Relaxed crystal structures

Sn2SbTe (R-3m), relaxed in r2SCAN:
{"group": "R-3m", "cell": {"a": 4.373, "c": 21.926}, "sites": [["Sn", "6c", 0, 0, 0.2546], ["Sb", "3a", 0, 0, 0], ["Te", "3b", 0, 0, 0.5]]}

YZrTe2 (R-3m), relaxed in r2SCAN:
{"group": "R-3m", "cell": {"a": 4.311, "c": 20.564}, "sites": [["Te", "6c", 0, 0, 0.2532], ["Zr", "3a", 0, 0, 0], ["Y", "3b", 0, 0, 0.5]]}

PbBiTe2 (R-3m), relaxed in r2SCAN:
{"group": "R-3m", "cell": {"a": 4.35, "c": 24.781}, "sites": [["Te", "6c", 0, 0, 0.2522], ["Bi", "3a", 0, 0, 0], ["Pb", "3b", 0, 0, 0.5]]}

LiPdTe2 (R-3m), relaxed in r2SCAN:
{"group": "R-3m", "cell": {"a": 4.015, "c": 20.145}, "sites": [["Te", "6c", 0, 0, 0.2602], ["Pd", "3a", 0, 0, 0], ["Li", "3b", 0, 0, 0.5]]}

Lu2PtTe (R-3m), relaxed in r2SCAN:
{"group": "R-3m", "cell": {"a": 4.097, "c": 21.298}, "sites": [["Lu", "6c", 0, 0, 0.264], ["Pt", "3a", 0, 0, 0], ["Te", "3b", 0, 0, 0.5]]}

LuScTe2 (R-3m), relaxed in r2SCAN:
{"group": "R-3m", "cell": {"a": 4.219, "c": 20.658}, "sites": [["Te", "6c", 0, 0, 0.2522], ["Sc", "3a", 0, 0, 0], ["Lu", "3b", 0, 0, 0.5]]}

ErLuTe2 (R-3m), relaxed in r2SCAN:
{"group": "R-3m", "cell": {"a": 4.275, "c": 21.079}, "sites": [["Te", "6c", 0, 0, 0.2488], ["Er", "3a", 0, 0, 0], ["Lu", "3b", 0, 0, 0.5]]}

ErLuTe2 (R-3m), relaxed in PBEsol:
{"group": "R-3m", "cell": {"a": 4.211, "c": 20.895}, "sites": [["Te", "6c", 0, 0, 0.2486], ["Er", "3a", 0, 0, 0], ["Lu", "3b", 0, 0, 0.5]]}

TbDyTe2 (R-3m), relaxed in r2SCAN:
{"group": "R-3m", "cell": {"a": 4.351, "c": 21.323}, "sites": [["Te", "6c", 0, 0, 0.2494], ["Tb", "3a", 0, 0, 0], ["Dy", "3b", 0, 0, 0.5]]}
